Relaxed structures: I4/mmm CaO2(001) on P-1 HfZrO4(001) [baddeleyite (001)]

5 cells of CaO2(001) on 2 of HfZrO4(001), with [2-10] along [1-10]; the film is strained by +0.4% and −1.1% in the plane and +0.6% along its normal. The learned potential PET-MAD placed the film on the substrate, for up to three pairs of terminations. DFT then relaxed up to 6 Å on each side of the interface, with the rest of the substrate held and the rest of the film rigid, and the same atoms of each slab alone.

The interface (30 Ca, 16 Hf, 124 O and 16 Zr atoms), relaxed in r2SCAN+rVV10:
186
Lattice="-5.1058 5.1936 0 -5.1307 -5.1936 0 0 0 53.76" pbc="T T F"
O -7.438 -1.474 6.512
O -2.32 -1.474 6.512
O -5.143 -4.119 6.854
O -5.13 1.075 6.854
Zr -8.68 -0.184 7.408
Zr -3.561 -0.184 7.408
Hf -6.309 -2.714 7.689
Hf -6.297 2.479 7.689
O -4.774 -1.516 8.17
O -4.761 3.677 8.17
O -7.875 1.356 8.577
O -2.757 1.356 8.577
O -7.499 -1.195 9.082
O -2.381 -1.195 9.082
O -5.559 -3.468 9.618
O -5.547 1.725 9.618
Hf -3.865 -2.338 9.993
Hf -3.852 2.856 9.993
Zr -6.73 0.26 10.374
Zr -1.612 0.26 10.374
O -5.064 -0.885 10.738
O -5.051 4.308 10.738
O -8.319 1.36 11.334
O -3.2 1.36 11.334
O -7.856 -1.332 11.644
O -2.737 -1.332 11.644
O -6.02 0.894 12.33
O -0.902 0.894 12.33
Zr -9.411 -0.194 12.605
Zr -4.292 -0.194 12.605
Hf -7.201 -2.783 13.033
Hf -7.189 2.41 13.033
O -5.474 -1.713 13.31
O -5.461 3.48 13.31
O -8.753 1.296 14.014
O -3.635 1.296 14.014
O -8.27 -1.251 14.229
O -3.152 -1.251 14.229
O -6.444 -3.435 14.933
O -6.431 1.758 14.933
Hf -4.716 -2.366 15.21
Hf -4.704 2.828 15.21
Zr -7.612 0.239 15.638
Zr -2.494 0.239 15.638
O -5.885 -0.85 15.913
O -5.872 4.344 15.913
O -4.086 -3.826 16.625
O -4.074 1.368 16.625
O -8.694 -1.334 16.841
O -3.575 -1.334 16.841
O -6.883 0.883 17.554
O -1.764 0.883 17.554
Zr -5.155 -0.206 17.829
Zr -5.142 4.988 17.829
Hf -2.945 -2.794 18.257
Hf -2.933 2.399 18.257
O -6.336 -1.725 18.534
O -6.324 3.469 18.534
O -4.51 -3.909 19.237
O -4.497 1.284 19.237
O -4.014 -1.262 19.453
O -4.002 3.932 19.453
O -7.294 1.747 20.157
O -2.175 1.747 20.157
Hf -5.579 -2.377 20.434
Hf -5.566 2.817 20.434
Zr -8.475 0.228 20.862
Zr -3.357 0.228 20.862
O -6.747 -0.861 21.137
O -1.629 -0.861 21.137
O -4.933 -3.832 21.825
O -4.92 1.357 21.837
O -4.455 -1.33 22.128
O -4.421 3.853 22.115
O -7.734 0.88 22.752
O -2.593 0.904 22.756
Zr -6.04 -0.226 23.102
Zr -0.898 -0.216 23.063
Hf -3.813 -2.822 23.458
Hf -3.787 2.359 23.498
O -2.075 -1.74 23.708
O -7.205 -1.719 23.856
O -5.311 -3.941 24.387
O -5.296 1.22 24.413
O -4.843 3.918 24.816
O -4.871 -1.324 24.906
O -8.031 1.573 25.297
O -2.951 1.614 25.383
Hf -6.49 2.828 25.637
Hf -6.435 -2.521 25.751
Zr -9.169 0.199 26.076
Zr -4.164 0.226 26.172
O -2.457 -0.937 26.435
O -7.502 -1.029 26.661
O -5.399 -3.835 26.945
O -5.388 1.836 26.958
O -4.686 -0.46 28.106
O -8.154 1.446 28.617
Ca -6.917 -0.645 28.93
O -3.881 3.548 29.038
O -1.899 -0.613 29.105
Ca -6.009 2.453 29.082
O -5.939 -2.854 29.278
O -4.828 0.383 29.311
Ca -4.957 -4.897 29.844
Ca -3.883 -1.765 29.845
Ca -2.849 1.568 29.97
O -7.869 1.268 30.093
O -4.373 3.298 30.435
O -6.224 -2.148 30.57
O -1.984 -0.461 30.586
O -4.991 -4.624 32.295
O -3.999 -1.585 32.302
O -7.084 -0.484 32.304
O -3.045 1.47 32.312
O -6.04 2.506 32.301
Ca -3.986 3.599 32.939
Ca -6.065 -2.591 32.97
Ca -1.924 -0.588 32.965
Ca -5.037 0.481 33.234
Ca -8.063 1.514 33.166
O -5.023 -4.718 33.797
O -3.992 -1.602 33.797
O -7.06 -0.563 33.797
O -2.961 1.514 33.797
O -6.029 2.553 33.797
O -6.042 -2.64 35.629
O -1.943 -0.563 35.629
O -5.011 0.476 35.629
O -8.079 1.515 35.629
O -3.98 3.592 35.629
Ca -5.023 -4.717 36.382
Ca -3.992 -1.601 36.382
Ca -7.06 -0.562 36.382
Ca -2.961 1.515 36.382
Ca -6.029 2.554 36.382
O -6.041 -2.64 37.134
O -1.942 -0.563 37.134
O -5.01 0.476 37.134
O -8.079 1.514 37.134
O -3.979 3.592 37.134
O -5.024 -4.718 38.966
O -3.992 -1.601 38.966
O -7.061 -0.563 38.966
O -2.961 1.515 38.966
O -6.03 2.553 38.966
Ca -6.042 -2.64 39.719
Ca -1.942 -0.562 39.719
Ca -5.01 0.476 39.719
Ca -8.079 1.515 39.719
Ca -3.979 3.592 39.719
O -5.023 -4.718 40.472
O -3.992 -1.602 40.472
O -7.06 -0.563 40.472
O -2.961 1.514 40.472
O -6.029 2.553 40.472
O -6.042 -2.64 42.304
O -1.943 -0.563 42.304
O -5.011 0.476 42.304
O -8.079 1.515 42.304
O -3.98 3.592 42.304
Ca -5.029 -4.715 43.039
Ca -3.998 -1.599 43.039
Ca -7.067 -0.56 43.039
Ca -2.967 1.518 43.039
Ca -6.035 2.556 43.039
O -6.05 -2.635 43.802
O -1.95 -0.557 43.802
O -5.019 0.482 43.802
O -8.087 1.52 43.802
O -3.988 3.598 43.802
O -5.025 -4.722 45.666
O -3.994 -1.606 45.666
O -7.063 -0.567 45.666
O -2.963 1.51 45.666
O -6.031 2.549 45.666
Ca -6.044 -2.644 46.356
Ca -1.944 -0.567 46.356
Ca -5.013 0.472 46.356
Ca -8.081 1.51 46.356
Ca -3.982 3.588 46.356
O -5.023 -4.725 47.176
O -3.992 -1.609 47.176
O -7.06 -0.57 47.176
O -2.961 1.507 47.176
O -6.029 2.546 47.176

The strained slab of I4/mmm CaO2(001) alone (30 Ca and 60 O atoms), relaxed in r2SCAN+rVV10:
90
Lattice="-5.1058 5.1936 0 -5.1307 -5.1936 0 0 0 32" pbc="T T F"
O -6.038 -2.627 6.906
O -1.938 -0.549 6.906
O -5.007 0.49 6.905
O -8.075 1.528 6.904
O -3.976 3.605 6.905
Ca -5.02 -4.707 7.714
Ca -3.989 -1.59 7.714
Ca -7.057 -0.551 7.714
Ca -2.958 1.525 7.715
Ca -6.026 2.564 7.714
O -6.039 -2.63 8.411
O -1.939 -0.552 8.411
O -5.008 0.486 8.41
O -8.076 1.525 8.41
O -3.976 3.603 8.411
O -5.024 -4.686 10.256
O -3.994 -1.57 10.256
O -7.062 -0.531 10.255
O -2.963 1.546 10.255
O -6.031 2.584 10.255
Ca -6.04 -2.62 10.983
Ca -1.94 -0.542 10.986
Ca -5.009 0.496 10.989
Ca -8.077 1.535 10.989
Ca -3.977 3.612 10.986
O -5.017 -4.709 11.748
O -3.986 -1.593 11.748
O -7.055 -0.554 11.748
O -2.955 1.523 11.748
O -6.024 2.562 11.748
O -6.037 -2.631 13.579
O -1.937 -0.554 13.579
O -5.006 0.485 13.579
O -8.074 1.524 13.579
O -3.974 3.601 13.579
Ca -5.018 -4.708 14.332
Ca -3.986 -1.592 14.332
Ca -7.055 -0.553 14.332
Ca -2.955 1.524 14.332
Ca -6.024 2.563 14.332
O -6.036 -2.631 15.085
O -1.936 -0.554 15.085
O -5.005 0.485 15.085
O -8.073 1.523 15.085
O -3.974 3.601 15.085
O -5.018 -4.709 16.917
O -3.987 -1.593 16.917
O -7.055 -0.554 16.917
O -2.956 1.524 16.917
O -6.024 2.562 16.917
Ca -6.036 -2.631 17.67
Ca -1.937 -0.553 17.67
Ca -5.005 0.485 17.67
Ca -8.073 1.524 17.67
Ca -3.974 3.601 17.67
O -5.017 -4.709 18.423
O -3.986 -1.593 18.423
O -7.055 -0.554 18.423
O -2.955 1.523 18.423
O -6.024 2.562 18.423
O -6.037 -2.631 20.254
O -1.937 -0.554 20.254
O -5.006 0.485 20.254
O -8.074 1.524 20.254
O -3.974 3.601 20.254
Ca -5.024 -4.706 20.989
Ca -3.993 -1.59 20.989
Ca -7.061 -0.551 20.989
Ca -2.962 1.527 20.989
Ca -6.03 2.565 20.989
O -6.045 -2.626 21.753
O -1.945 -0.548 21.753
O -5.013 0.491 21.753
O -8.082 1.529 21.753
O -3.982 3.607 21.753
O -5.02 -4.713 23.617
O -3.989 -1.597 23.617
O -7.057 -0.558 23.617
O -2.958 1.519 23.617
O -6.026 2.558 23.617
Ca -6.038 -2.635 24.307
Ca -1.939 -0.558 24.307
Ca -5.007 0.481 24.307
Ca -8.076 1.519 24.307
Ca -3.976 3.597 24.307
O -5.018 -4.716 25.127
O -3.986 -1.6 25.127
O -7.055 -0.561 25.127
O -2.955 1.516 25.127
O -6.024 2.555 25.127

The interface (30 Ca, 16 Hf, 124 O and 16 Zr atoms), relaxed in r2SCAN+rVV10:
186
Lattice="-5.1058 5.1936 0 -5.1307 -5.1936 0 0 0 56" pbc="T T F"
O -7.01 -1.061 7.545
O -1.892 -1.061 7.545
O -4.662 -3.581 7.865
O -4.649 1.612 7.865
Hf -3.125 -2.327 8.469
Hf -3.113 2.866 8.469
Zr -5.858 0.219 8.674
Zr -0.74 0.219 8.674
O -4.362 -1.016 9.209
O -4.349 4.178 9.209
O -7.433 1.336 9.605
O -2.315 1.336 9.605
O -7.093 -1.351 10.127
O -1.974 -1.351 10.127
O -5.138 -4.221 10.645
O -5.126 0.973 10.645
Zr -8.574 -0.189 11.038
Zr -3.456 -0.189 11.038
Hf -6.318 -2.779 11.421
Hf -6.305 2.415 11.421
O -4.654 -1.647 11.785
O -4.642 3.546 11.785
O -7.881 1.329 12.371
O -2.763 1.329 12.371
O -7.433 -1.22 12.688
O -2.314 -1.22 12.688
O -5.581 -3.424 13.36
O -5.569 1.769 13.36
Hf -3.854 -2.354 13.637
Hf -3.841 2.839 13.637
Zr -6.75 0.25 14.064
Zr -1.632 0.25 14.064
O -5.022 -0.838 14.34
O -5.01 4.355 14.34
O -8.329 1.379 15.052
O -3.211 1.379 15.052
O -7.831 -1.323 15.268
O -2.713 -1.323 15.268
O -6.02 0.894 15.98
O -0.902 0.894 15.98
Zr -9.411 -0.194 16.255
Zr -4.292 -0.194 16.255
Hf -7.201 -2.783 16.683
Hf -7.189 2.41 16.683
O -5.474 -1.713 16.96
O -5.461 3.48 16.96
O -8.753 1.296 17.664
O -3.635 1.296 17.664
O -8.27 -1.251 17.88
O -3.152 -1.251 17.88
O -6.444 -3.435 18.583
O -6.431 1.758 18.583
Hf -4.716 -2.366 18.86
Hf -4.704 2.828 18.86
Zr -7.612 0.239 19.288
Zr -2.494 0.239 19.288
O -5.885 -0.85 19.564
O -5.872 4.344 19.564
O -4.086 -3.826 20.276
O -4.074 1.368 20.276
O -8.694 -1.334 20.492
O -3.575 -1.334 20.492
O -6.883 0.883 21.204
O -1.764 0.883 21.204
Zr -5.155 -0.206 21.479
Zr -5.142 4.988 21.479
Hf -2.945 -2.794 21.907
Hf -2.933 2.399 21.907
O -6.336 -1.725 22.184
O -6.324 3.469 22.184
O -4.498 -3.919 22.869
O -4.476 1.273 22.858
O -4.019 -1.273 23.167
O -4.012 3.92 23.159
O -7.269 1.71 23.773
O -2.143 1.712 23.783
Hf -5.587 -2.375 24.126
Hf -5.59 2.82 24.101
Zr -8.48 0.246 24.507
Zr -3.34 0.247 24.517
O -6.757 -0.889 24.839
O -1.647 -0.904 24.871
O -4.87 -3.815 25.448
O -4.854 1.396 25.402
O -4.417 -1.326 25.931
O -4.428 3.909 25.904
O -7.64 1.001 26.36
O -2.515 1.029 26.392
Zr -5.968 -0.113 26.725
Zr -1.022 -0.231 26.838
Hf -3.638 2.506 27.135
Hf -3.762 -2.936 27.184
O -2.163 -1.661 27.667
O -7.014 -1.541 27.671
O -4.975 1.183 27.943
O -5.261 -4.04 27.996
O -4.387 3.739 28.736
O -7.968 1.204 29.088
Ca -6.117 2.458 29.655
Ca -6.978 -0.722 29.989
O -3.961 3.4 30.126
Ca -5.011 -4.817 30.166
O -2.061 -0.607 30.172
O -5.907 -2.721 30.318
O -4.982 0.421 30.371
O -8.058 1.473 30.569
Ca -2.853 1.46 31.132
Ca -3.995 -1.567 31.242
O -1.587 -0.414 31.587
O -6.292 -2.154 31.652
O -4.734 0.485 31.826
O -4.94 -4.646 33.498
O -3.862 -1.688 33.521
O -7.095 -0.511 33.51
O -2.924 1.609 33.514
O -5.973 2.623 33.505
Ca -5.016 0.542 34.104
Ca -6.007 -2.581 34.203
Ca -1.855 -0.521 34.151
Ca -3.947 3.649 34.429
Ca -8.011 1.537 34.454
O -4.975 -4.665 35.005
O -3.944 -1.549 35.005
O -7.012 -0.51 35.005
O -2.913 1.567 35.005
O -5.981 2.606 35.005
O -5.994 -2.588 36.836
O -1.895 -0.51 36.836
O -4.963 0.529 36.836
O -8.032 1.567 36.836
O -3.932 3.645 36.836
Ca -4.975 -4.665 37.589
Ca -3.944 -1.548 37.589
Ca -7.012 -0.51 37.589
Ca -2.913 1.568 37.589
Ca -5.981 2.606 37.589
O -5.993 -2.588 38.342
O -1.894 -0.51 38.342
O -4.962 0.528 38.342
O -8.031 1.567 38.342
O -3.931 3.644 38.342
O -4.976 -4.665 40.174
O -3.944 -1.549 40.174
O -7.013 -0.51 40.174
O -2.913 1.567 40.174
O -5.982 2.606 40.174
Ca -5.994 -2.587 40.926
Ca -1.894 -0.51 40.926
Ca -4.963 0.529 40.926
Ca -8.031 1.568 40.926
Ca -3.931 3.645 40.926
O -4.975 -4.665 41.679
O -3.944 -1.549 41.679
O -7.012 -0.51 41.679
O -2.913 1.567 41.679
O -5.981 2.606 41.679
O -5.994 -2.588 43.511
O -1.895 -0.51 43.511
O -4.963 0.529 43.511
O -8.032 1.567 43.511
O -3.932 3.645 43.511
Ca -4.981 -4.662 44.246
Ca -3.95 -1.546 44.246
Ca -7.019 -0.507 44.246
Ca -2.919 1.57 44.246
Ca -5.988 2.609 44.246
O -6.002 -2.582 45.01
O -1.902 -0.504 45.01
O -4.971 0.534 45.01
O -8.039 1.573 45.01
O -3.94 3.65 45.01
O -4.977 -4.669 46.874
O -3.946 -1.553 46.874
O -7.015 -0.515 46.874
O -2.915 1.563 46.874
O -5.984 2.602 46.874
Ca -5.996 -2.592 47.563
Ca -1.896 -0.514 47.563
Ca -4.965 0.524 47.563
Ca -8.033 1.563 47.563
Ca -3.933 3.64 47.563
O -4.975 -4.672 48.384
O -3.944 -1.556 48.384
O -7.012 -0.517 48.384
O -2.913 1.56 48.384
O -5.981 2.599 48.384
